Relaxed crystal structures

CaMoO3 (Pnma), relaxed in r2SCANh:
{"group": "Pnma", "cell": {"a": 5.658, "b": 7.67, "c": 5.445}, "sites": [["Ca", "4c", 0.0533, 0.25, 0.4841], ["Mo", "4a", 0, 0, 0], ["O", "4c", 0.4752, 0.25, 0.5871], ["O", "8d", 0.2036, 0.547, 0.6999]]}
